Relaxed structures: P63/mcm Ti5Si3(10-10) on F-43m NbFeSb(110)

2 cells of Ti5Si3(10-10) on 3 of NbFeSb(110), with [1-210] along [1-1-2]; the film is strained by +0.3% and −2.7% in the plane and +1.1% along its normal. The learned potential PET-MAD placed the film on the substrate, for up to three pairs of terminations. DFT then relaxed up to 6 Å on each side of the interface, with the rest of the substrate held and the rest of the film rigid, and the same atoms of each slab alone.

The interface (33 Fe, 33 Nb, 33 Sb, 24 Si and 40 Ti atoms), relaxed in r2SCAN+rVV10:
163
Lattice="4.1792 5.9102 0 -8.3583 5.9102 0 0 0 48" pbc="T T F"
Sb -4.182 3.039 6.777
Sb -0.003 3.039 6.777
Sb -4.182 8.949 6.777
Nb -0.002 0.054 7.069
Fe -2.087 1.48 7.131
Nb -4.181 5.965 7.069
Nb -0.002 5.965 7.069
Fe -6.266 7.39 7.131
Fe -2.087 7.39 7.131
Nb -2.089 2.962 8.971
Nb 2.09 2.962 8.971
Fe -4.179 4.489 9.037
Fe 0 4.489 9.037
Nb -2.089 8.872 8.971
Fe -4.179 10.399 9.037
Sb -6.269 5.913 9.107
Sb -2.09 5.913 9.107
Sb 2.09 5.913 9.107
Sb -4.18 2.97 11.109
Sb -0.001 2.97 11.109
Sb -4.18 8.88 11.109
Nb 0.001 0.015 11.167
Fe -2.09 1.488 11.175
Nb -4.178 5.925 11.167
Nb 0.001 5.925 11.167
Fe -6.269 7.399 11.175
Fe -2.09 7.399 11.175
Nb -2.09 2.955 13.23
Nb 2.09 2.955 13.23
Fe -4.179 4.433 13.23
Fe 0 4.433 13.23
Sb -6.269 5.91 13.23
Sb -2.09 5.91 13.23
Sb 2.09 5.91 13.23
Nb -2.09 8.865 13.23
Fe -4.179 10.343 13.23
Nb 0 0 15.32
Fe -2.09 1.478 15.32
Sb -4.179 2.955 15.32
Sb 0 2.955 15.32
Nb -4.179 5.91 15.32
Nb 0 5.91 15.32
Fe -6.269 7.388 15.32
Fe -2.09 7.388 15.32
Sb -4.179 8.865 15.32
Nb -2.09 2.955 17.41
Nb 2.09 2.955 17.41
Fe -4.179 4.433 17.41
Fe 0 4.433 17.41
Sb -6.269 5.91 17.41
Sb -2.09 5.91 17.41
Sb 2.09 5.91 17.41
Nb -2.09 8.865 17.41
Fe -4.179 10.343 17.41
Nb 0 0 19.499
Fe -2.09 1.478 19.499
Sb -4.179 2.955 19.499
Sb 0 2.955 19.499
Nb -4.179 5.91 19.499
Nb 0 5.91 19.499
Fe -6.269 7.388 19.499
Fe -2.09 7.388 19.499
Sb -4.179 8.865 19.499
Nb -2.09 2.955 21.589
Nb 2.09 2.955 21.589
Fe -4.179 4.433 21.589
Fe 0 4.433 21.589
Sb -6.269 5.91 21.589
Sb -2.09 5.91 21.589
Sb 2.09 5.91 21.589
Nb -2.09 8.865 21.589
Fe -4.179 10.343 21.589
Fe -2.09 1.477 23.673
Sb -0.006 2.95 23.662
Nb -4.174 5.896 23.686
Nb -0.007 5.904 23.674
Fe -6.276 7.384 23.695
Fe -2.092 7.381 23.711
Sb -4.176 8.849 23.671
Sb -0.005 8.856 23.672
Nb -4.174 11.809 23.669
Nb 2.073 2.948 25.735
Nb -2.084 2.968 25.746
Fe -4.184 4.418 25.746
Fe 0.01 4.44 25.743
Sb 2.093 5.917 25.733
Sb -6.269 5.894 25.775
Sb -2.089 5.928 25.811
Nb -2.087 8.865 25.791
Fe -4.189 10.312 25.751
Fe -2.077 1.497 27.824
Nb 4.138 5.885 27.831
Sb -4.15 2.996 27.863
Sb 0.014 3.03 27.853
Nb -4.174 5.918 27.879
Nb 0.05 5.932 27.858
Fe -6.308 7.279 27.94
Sb -4.249 8.89 27.856
Fe -2.111 7.425 28.043
Si -1.974 5.613 29.612
Si 2.012 6.094 29.67
Si -2.185 9.201 29.711
Ti -2.076 2.941 29.944
Si -6.104 8.502 29.854
Ti -6.242 5.89 30.041
Ti 0.005 1.435 30.177
Ti -4.151 4.448 30.271
Ti -0.352 7.392 30.427
Ti 0.35 4.434 30.461
Ti -4.51 10.348 30.461
Ti -3.694 7.332 30.553
Si -0.674 2.883 32.207
Si -3.466 2.969 32.221
Ti -2.065 5.283 32.219
Si -7.688 5.939 32.244
Ti 2.084 6.523 32.228
Ti -2.099 9.457 32.236
Si -4.845 5.839 32.27
Ti -6.237 8.194 32.293
Ti 0.516 4.391 33.872
Ti -3.661 7.351 33.901
Ti -0.497 7.381 33.872
Ti -4.675 10.324 33.885
Ti 0.005 1.46 34.338
Ti -4.162 4.401 34.337
Ti -2.076 2.931 34.399
Ti -6.262 5.884 34.41
Si -1.849 5.475 34.787
Si 1.87 6.295 34.788
Si -6.028 8.43 34.787
Si -2.309 9.25 34.788
Si -0.22 3.339 36.189
Si -4.399 6.294 36.189
Si 0.242 8.43 36.19
Si -3.937 11.385 36.19
Ti 2.1 4.407 36.586
Ti 0.011 5.884 36.584
Ti -2.079 7.362 36.586
Ti -4.168 8.839 36.584
Ti -1.57 1.435 37.09
Ti -5.749 4.39 37.09
Ti -2.588 4.425 37.09
Ti -6.767 7.38 37.09
Ti -0.054 3.573 38.702
Si 1.497 5.774 38.742
Si -1.476 5.995 38.743
Ti -4.233 6.529 38.702
Ti 0.076 8.195 38.7
Si -2.682 8.73 38.742
Si -5.655 8.95 38.743
Ti -4.103 11.15 38.7
Ti -1.581 1.421 40.428
Ti -5.761 4.377 40.428
Ti -2.579 4.447 40.435
Ti -6.758 7.402 40.435
Ti 2.095 4.407 40.888
Ti 0.011 5.889 40.895
Ti -2.084 7.362 40.888
Ti -4.168 8.844 40.895
Si -0.214 3.365 41.271
Si -4.393 6.32 41.271
Si 0.223 8.416 41.268
Si -3.956 11.371 41.268

The strained slab of P63/mcm Ti5Si3(10-10) alone (24 Si and 40 Ti atoms), relaxed in r2SCAN+rVV10:
64
Lattice="4.1792 5.9102 0 -8.3583 5.9102 0 0 0 25.6" pbc="T T F"
Si -1.86 5.475 7.003
Si 1.873 6.319 7.002
Si -6.039 8.43 7.003
Si -2.306 9.274 7.002
Ti 0.007 1.464 7.374
Ti -2.083 2.942 7.371
Ti -4.173 4.419 7.374
Ti -6.262 5.897 7.371
Ti 0.516 4.402 7.895
Ti -3.663 7.357 7.896
Ti -0.503 7.392 7.894
Ti -4.682 10.347 7.895
Si -0.595 2.833 9.522
Si -3.57 3.049 9.522
Si -4.774 5.788 9.522
Si -7.749 6.004 9.522
Ti -2.033 5.23 9.57
Ti 2.047 6.562 9.57
Ti -6.213 8.185 9.57
Ti -2.132 9.518 9.57
Ti 0.511 4.395 11.193
Ti -3.668 7.35 11.193
Ti -0.497 7.397 11.193
Ti -4.677 10.352 11.193
Ti 0.007 1.463 11.677
Ti -2.083 2.941 11.68
Ti -4.173 4.418 11.677
Ti -6.262 5.896 11.68
Si -1.853 5.486 12.101
Si 1.866 6.306 12.101
Si -6.032 8.441 12.101
Si -2.313 9.261 12.101
Si -0.224 3.35 13.503
Si -4.403 6.305 13.503
Si 0.238 8.441 13.503
Si -3.941 11.396 13.503
Ti 2.096 4.418 13.9
Ti 0.007 5.895 13.898
Ti -2.083 7.373 13.9
Ti -4.172 8.85 13.898
Ti -1.574 1.446 14.404
Ti -5.753 4.401 14.404
Ti -2.592 4.436 14.404
Ti -6.771 7.391 14.404
Ti -0.058 3.584 16.015
Ti -4.237 6.54 16.015
Ti 0.072 8.206 16.014
Ti -4.107 11.162 16.014
Si 1.493 5.786 16.056
Si -1.479 6.006 16.057
Si -2.686 8.741 16.056
Si -5.659 8.961 16.057
Ti -1.585 1.432 17.741
Ti -5.765 4.388 17.741
Ti -2.583 4.458 17.748
Ti -6.762 7.413 17.748
Ti 2.091 4.418 18.202
Ti 0.007 5.9 18.209
Ti -2.088 7.373 18.202
Ti -4.172 8.855 18.209
Si -0.218 3.376 18.584
Si -4.397 6.331 18.584
Si 0.219 8.427 18.582
Si -3.96 11.382 18.582

The interface (33 Fe, 33 Nb, 33 Sb, 24 Si and 40 Ti atoms), relaxed in r2SCAN+rVV10:
163
Lattice="4.1792 5.9102 0 -8.3583 5.9102 0 0 0 48" pbc="T T F"
Sb -4.182 3.039 6.829
Sb -0.003 3.039 6.829
Sb -4.182 8.949 6.829
Nb -0.002 0.054 7.121
Nb -4.181 5.965 7.121
Nb -0.002 5.965 7.121
Fe -2.087 1.48 7.182
Fe -6.266 7.39 7.182
Fe -2.087 7.39 7.182
Nb -2.089 2.962 9.023
Nb 2.09 2.962 9.023
Nb -2.089 8.872 9.023
Fe -4.179 4.489 9.089
Fe 0 4.489 9.089
Fe -4.179 10.399 9.089
Sb -6.269 5.913 9.159
Sb -2.09 5.913 9.159
Sb 2.09 5.913 9.159
Nb 0.001 0.015 11.218
Fe -2.09 1.488 11.227
Sb -4.18 2.97 11.16
Sb -0.001 2.97 11.16
Nb -4.178 5.925 11.218
Nb 0.001 5.925 11.218
Fe -6.269 7.399 11.227
Fe -2.09 7.399 11.227
Sb -4.18 8.88 11.16
Nb -2.09 2.955 13.282
Nb 2.09 2.955 13.282
Fe -4.179 4.433 13.282
Fe 0 4.433 13.282
Sb -6.269 5.91 13.282
Sb -2.09 5.91 13.282
Sb 2.09 5.91 13.282
Nb -2.09 8.865 13.282
Fe -4.179 10.343 13.282
Nb 0 0 15.371
Fe -2.09 1.478 15.371
Sb -4.179 2.955 15.371
Sb 0 2.955 15.371
Nb -4.179 5.91 15.371
Nb 0 5.91 15.371
Fe -6.269 7.388 15.371
Fe -2.09 7.388 15.371
Sb -4.179 8.865 15.371
Nb -2.09 2.955 17.461
Nb 2.09 2.955 17.461
Fe -4.179 4.433 17.461
Fe 0 4.433 17.461
Sb -6.269 5.91 17.461
Sb -2.09 5.91 17.461
Sb 2.09 5.91 17.461
Nb -2.09 8.865 17.461
Fe -4.179 10.343 17.461
Nb 0 0 19.551
Fe -2.09 1.478 19.551
Sb -4.179 2.955 19.551
Sb 0 2.955 19.551
Nb -4.179 5.91 19.551
Nb 0 5.91 19.551
Fe -6.269 7.388 19.551
Fe -2.09 7.388 19.551
Sb -4.179 8.865 19.551
Nb -2.09 2.955 21.64
Nb 2.09 2.955 21.64
Fe -4.179 4.433 21.64
Fe 0 4.433 21.64
Sb -6.269 5.91 21.64
Sb -2.09 5.91 21.64
Sb 2.09 5.91 21.64
Nb -2.09 8.865 21.64
Fe -4.179 10.343 21.64
Sb 0.013 2.928 23.713
Nb -4.178 5.89 23.736
Nb 0.014 5.886 23.734
Fe -6.265 7.374 23.741
Fe -2.1 7.379 23.745
Sb -4.18 8.848 23.707
Sb -0.018 8.836 23.702
Nb -4.19 11.8 23.741
Fe 2.089 7.375 23.756
Nb -2.114 2.95 25.755
Fe -4.177 4.403 25.761
Fe 0.003 4.405 25.759
Sb -6.299 5.886 25.825
Sb -2.051 5.893 25.823
Nb -6.215 8.86 25.805
Nb -2.125 8.861 25.801
Fe -4.188 10.291 25.823
Sb 2.085 5.891 25.89
Sb -0.031 2.864 27.733
Sb -0.013 8.824 27.832
Nb -4.16 5.86 27.856
Fe -6.224 7.308 27.946
Nb -8.344 5.922 28.037
Fe -2.072 7.295 27.963
Sb -4.169 8.89 28.022
Nb -0.027 5.779 28.073
Fe 2.007 7.278 28.063
Ti -1.712 3.205 29.911
Ti 1.712 3.181 29.887
Ti -5.863 6.277 30.031
Ti -2.472 6.315 30.035
Ti -2.085 9.152 30.117
Ti 2.099 6.199 30.254
Ti -0.022 7.678 30.377
Ti -4.17 10.543 30.512
Si -4.017 4.419 30.644
Si -0.16 5.07 30.699
Si 0.187 1.317 30.8
Si -4.276 8.055 30.991
Si -2.299 2.12 32.181
Si 2.27 4.341 32.175
Si -6.467 5.081 32.215
Si -1.916 7.38 32.24
Ti -2.1 4.72 32.519
Ti -0.019 3.241 32.559
Ti -6.28 7.683 32.568
Ti -4.174 6.181 32.682
Ti 0.443 6.193 33.069
Ti 3.676 6.183 33.143
Ti -0.459 9.187 33.09
Ti -3.681 9.192 33.241
Si 0.608 1.875 34.736
Ti -2.126 2.427 34.731
Ti 2.087 4.046 34.735
Si -0.632 4.609 34.723
Si -3.531 4.797 34.748
Ti -6.282 5.394 34.755
Ti -2.06 7.005 34.754
Si -4.829 7.575 34.76
Ti 0.503 6.172 36.39
Ti 3.663 6.211 36.389
Ti -3.676 9.127 36.39
Ti -0.516 9.166 36.389
Ti -0.007 3.236 36.88
Ti -2.098 4.713 36.882
Ti -4.186 6.191 36.88
Ti -6.277 7.668 36.882
Si -2.324 2.173 37.297
Si 2.312 4.297 37.297
Si -6.503 5.128 37.297
Si -1.868 7.252 37.297
Si 0.228 1.355 38.674
Si -3.951 4.311 38.674
Si -0.243 5.115 38.672
Si -4.422 8.07 38.672
Ti 2.083 6.189 39.095
Ti -0.007 7.667 39.094
Ti -2.096 9.145 39.095
Ti -4.186 10.622 39.094
Ti -1.593 3.211 39.641
Ti 1.579 3.259 39.638
Ti -5.772 6.166 39.641
Ti -2.6 6.214 39.638
Ti 0.013 1.048 41.121
Ti -4.166 4.003 41.121
Ti -0.029 5.42 41.119
Ti -4.208 8.375 41.119
Si 2.692 4.835 41.257
Si 1.474 7.546 41.26
Si -1.487 7.79 41.257
Si -2.705 10.501 41.26

The strained slab of P63/mcm Ti5Si3(10-10) alone (24 Si and 40 Ti atoms), relaxed in r2SCAN+rVV10:
64
Lattice="4.1792 5.9102 0 -8.3583 5.9102 0 0 0 25.6" pbc="T T F"
Ti -1.646 3.088 7.173
Ti 1.625 3.261 7.174
Ti -5.824 6.044 7.174
Ti -2.556 6.215 7.174
Ti 2.079 6.129 7.591
Ti -0.011 7.607 7.599
Ti -2.1 9.084 7.588
Ti -4.188 10.563 7.599
Si 0.22 1.294 7.883
Si -3.959 4.248 7.886
Si -0.242 5.056 7.88
Si -4.421 8.012 7.885
Si -2.338 2.091 9.399
Si 2.32 4.257 9.399
Si -6.516 5.045 9.398
Si -1.861 7.213 9.399
Ti -0.009 3.175 9.722
Ti -2.1 4.652 9.718
Ti -4.189 6.13 9.723
Ti -6.279 7.606 9.718
Ti 0.493 6.106 10.28
Ti 3.667 6.153 10.282
Ti -3.685 9.061 10.282
Ti -0.513 9.107 10.283
Si 0.599 1.815 11.896
Ti -2.127 2.395 11.905
Ti 2.107 3.954 11.906
Si -0.619 4.535 11.896
Si -3.58 4.77 11.896
Ti -6.306 5.35 11.906
Ti -2.073 6.91 11.906
Si -4.798 7.49 11.897
Ti 0.5 6.111 13.544
Ti 3.66 6.15 13.543
Ti -3.679 9.066 13.544
Ti -0.519 9.105 13.543
Ti -0.01 3.175 14.034
Ti -2.101 4.652 14.036
Ti -4.189 6.13 14.034
Ti -6.28 7.607 14.036
Si -2.327 2.112 14.451
Si 2.309 4.236 14.451
Si -6.506 5.067 14.451
Si -1.871 7.191 14.451
Si 0.225 1.294 15.828
Si -3.954 4.25 15.828
Si -0.246 5.054 15.826
Si -4.425 8.009 15.826
Ti 2.08 6.128 16.249
Ti -0.009 7.606 16.248
Ti -2.099 9.084 16.249
Ti -4.189 10.561 16.248
Ti -1.596 3.15 16.795
Ti 1.576 3.198 16.791
Ti -5.775 6.105 16.795
Ti -2.603 6.153 16.791
Ti 0.01 0.987 18.275
Ti -4.169 3.942 18.275
Ti -0.032 5.359 18.273
Ti -4.211 8.314 18.273
Si 2.689 4.774 18.411
Si 1.471 7.485 18.413
Si -1.49 7.729 18.411
Si -2.708 10.44 18.413

The interface (33 Fe, 33 Nb, 33 Sb, 24 Si and 40 Ti atoms), relaxed in r2SCAN+rVV10:
163
Lattice="4.1792 5.9102 0 -8.3583 5.9102 0 0 0 48" pbc="T T F"
Sb -4.182 3.039 6.822
Sb -0.003 3.039 6.822
Sb -4.182 8.949 6.822
Nb -0.002 0.054 7.114
Nb -4.181 5.965 7.114
Nb -0.002 5.965 7.114
Fe -2.087 1.48 7.176
Fe -6.266 7.39 7.176
Fe -2.087 7.39 7.176
Nb -2.089 2.962 9.016
Nb 2.09 2.962 9.016
Nb -2.089 8.872 9.016
Fe -4.179 4.489 9.082
Fe 0 4.489 9.082
Fe -4.179 10.399 9.082
Sb -6.269 5.913 9.152
Sb -2.09 5.913 9.152
Sb 2.09 5.913 9.152
Nb 0.001 0.015 11.212
Fe -2.09 1.488 11.22
Sb -4.18 2.97 11.153
Sb -0.001 2.97 11.153
Nb -4.178 5.925 11.212
Nb 0.001 5.925 11.212
Fe -6.269 7.399 11.22
Fe -2.09 7.399 11.22
Sb -4.18 8.88 11.153
Nb -2.09 2.955 13.275
Nb 2.09 2.955 13.275
Fe -4.179 4.433 13.275
Fe 0 4.433 13.275
Sb -6.269 5.91 13.275
Sb -2.09 5.91 13.275
Sb 2.09 5.91 13.275
Nb -2.09 8.865 13.275
Fe -4.179 10.343 13.275
Nb 0 0 15.365
Fe -2.09 1.478 15.365
Sb -4.179 2.955 15.365
Sb 0 2.955 15.365
Nb -4.179 5.91 15.365
Nb 0 5.91 15.365
Fe -6.269 7.388 15.365
Fe -2.09 7.388 15.365
Sb -4.179 8.865 15.365
Nb -2.09 2.955 17.454
Nb 2.09 2.955 17.454
Fe -4.179 4.433 17.454
Fe 0 4.433 17.454
Sb -6.269 5.91 17.454
Sb -2.09 5.91 17.454
Sb 2.09 5.91 17.454
Nb -2.09 8.865 17.454
Fe -4.179 10.343 17.454
Nb 0 0 19.544
Fe -2.09 1.478 19.544
Sb -4.179 2.955 19.544
Sb 0 2.955 19.544
Nb -4.179 5.91 19.544
Nb 0 5.91 19.544
Fe -6.269 7.388 19.544
Fe -2.09 7.388 19.544
Sb -4.179 8.865 19.544
Nb -2.09 2.955 21.634
Nb 2.09 2.955 21.634
Fe -4.179 4.433 21.634
Fe 0 4.433 21.634
Sb -6.269 5.91 21.634
Sb -2.09 5.91 21.634
Sb 2.09 5.91 21.634
Nb -2.09 8.865 21.634
Fe -4.179 10.343 21.634
Fe -2.097 1.488 23.702
Sb 0.014 2.942 23.716
Nb -8.342 5.905 23.724
Nb -4.196 5.91 23.746
Nb 0 5.904 23.692
Fe -2.097 7.39 23.717
Sb -4.181 8.86 23.719
Sb -0.018 8.868 23.709
Fe -6.264 7.374 23.763
Sb 2.075 5.889 25.749
Nb -2.121 2.962 25.753
Fe -4.192 4.449 25.828
Fe 0.015 4.416 25.771
Sb -2.041 5.891 25.77
Nb -6.227 8.877 25.848
Nb -2.097 8.91 25.802
Fe -4.202 10.337 25.806
Sb -6.325 5.938 25.919
Sb -0.055 2.964 27.781
Nb -4.088 5.968 27.849
Fe -2.061 7.361 27.785
Fe 2.072 7.355 27.768
Nb 0.04 5.952 27.949
Sb -0.017 8.848 27.94
Nb 3.986 5.932 28.04
Sb -4.104 8.964 27.985
Fe -6.298 7.405 28.076
Ti -2.099 1.988 30.036
Ti 2.144 3.729 30.003
Si -0.621 4.372 30.002
Si -3.531 4.551 29.976
Ti -6.37 4.905 30.049
Ti -2.039 6.744 30.049
Si -5.011 7.162 30.046
Si 0.796 1.374 30.06
Ti -0.498 8.808 31.641
Ti 0.538 5.837 31.656
Ti 3.682 5.844 31.661
Ti -3.703 8.749 31.658
Ti 0.02 2.881 32.05
Ti -2.1 4.347 32.105
Ti -4.188 5.827 32.128
Ti -6.279 7.282 32.238
Si -2.29 1.808 32.576
Si 2.314 3.95 32.554
Si -6.499 4.732 32.571
Si -1.858 6.899 32.581
Si -0.234 4.758 33.938
Si 0.187 1.013 33.965
Si -3.948 3.944 33.951
Si -4.396 7.711 33.974
Ti 2.083 5.825 34.372
Ti 0.009 7.309 34.361
Ti -2.087 8.785 34.371
Ti -4.185 10.267 34.361
Ti -1.594 2.87 34.876
Ti 1.578 2.893 34.876
Ti -5.768 5.814 34.876
Ti -2.593 5.846 34.867
Ti 0.043 0.71 36.513
Ti -4.136 3.665 36.513
Si 2.697 4.47 36.512
Ti -0.044 5.036 36.513
Si 1.479 7.189 36.512
Si -1.483 7.425 36.512
Ti -4.223 7.992 36.513
Si -2.7 10.144 36.512
Ti -1.584 2.85 38.115
Ti 1.58 2.894 38.112
Ti -5.763 5.805 38.115
Ti -2.6 5.849 38.112
Ti 2.089 5.829 38.679
Ti -0.003 7.304 38.681
Ti -2.09 8.784 38.679
Ti -4.182 10.259 38.681
Si 0.241 0.999 39.016
Si -3.938 3.954 39.016
Si -0.243 4.746 39.016
Si -4.423 7.701 39.016
Si -2.326 1.803 40.53
Si 2.319 3.942 40.526
Si -6.505 4.758 40.53
Si -1.86 6.897 40.526
Ti -0.002 2.873 40.803
Ti -2.092 4.351 40.803
Ti -4.181 5.828 40.803
Ti -6.271 7.306 40.803
Ti 0.461 5.753 41.233
Ti 3.708 5.903 41.231
Ti -3.718 8.708 41.233
Ti -0.471 8.858 41.231

The strained slab of P63/mcm Ti5Si3(10-10) alone (24 Si and 40 Ti atoms), relaxed in r2SCAN+rVV10:
64
Lattice="4.1792 5.9102 0 -8.3583 5.9102 0 0 0 25.6" pbc="T T F"
Si 0.668 1.493 7.158
Si -0.692 4.289 7.156
Si -3.513 4.448 7.155
Si -4.874 7.245 7.157
Ti -2.096 2.098 7.305
Ti 2.071 3.686 7.305
Ti -6.277 5.053 7.305
Ti -2.11 6.64 7.305
Ti 0.487 5.827 8.804
Ti 3.666 5.866 8.804
Ti -3.692 8.782 8.804
Ti -0.513 8.822 8.804
Ti -0.014 2.892 9.294
Ti -2.103 4.369 9.35
Ti -4.192 5.846 9.294
Ti -6.282 7.324 9.351
Si -2.331 1.812 9.764
Si 2.305 3.971 9.764
Si -6.51 4.767 9.764
Si -1.874 6.927 9.764
Si 0.206 1.01 11.135
Si -3.973 3.966 11.135
Si -0.233 4.772 11.135
Si -4.412 7.728 11.135
Ti -0.013 7.324 11.547
Ti -4.192 10.28 11.547
Ti 2.076 5.847 11.554
Ti -2.103 8.802 11.554
Ti -1.593 2.881 12.065
Ti 1.566 2.902 12.064
Ti -5.773 5.836 12.064
Ti -2.612 5.857 12.064
Ti 0.031 0.728 13.693
Ti -4.149 3.683 13.693
Si 2.684 4.487 13.692
Ti -0.056 5.054 13.693
Si 1.467 7.207 13.692
Si -1.495 7.442 13.692
Ti -4.236 8.009 13.693
Si -2.712 10.162 13.692
Ti -1.596 2.868 15.295
Ti 1.567 2.912 15.292
Ti -5.775 5.823 15.295
Ti -2.612 5.867 15.292
Ti 2.077 5.847 15.859
Ti -0.016 7.321 15.861
Ti -2.103 8.802 15.859
Ti -4.195 10.276 15.861
Si 0.229 1.016 16.196
Si -3.95 3.971 16.196
Si -0.256 4.763 16.196
Si -4.435 7.718 16.196
Si -2.338 1.821 17.71
Si 2.306 3.96 17.706
Si -6.518 4.776 17.71
Si -1.873 6.915 17.706
Ti -0.015 2.89 17.983
Ti -2.104 4.368 17.983
Ti -4.194 5.845 17.983
Ti -6.284 7.323 17.983
Ti 0.449 5.77 18.413
Ti 3.695 5.92 18.411
Ti -3.731 8.725 18.413
Ti -0.484 8.876 18.411
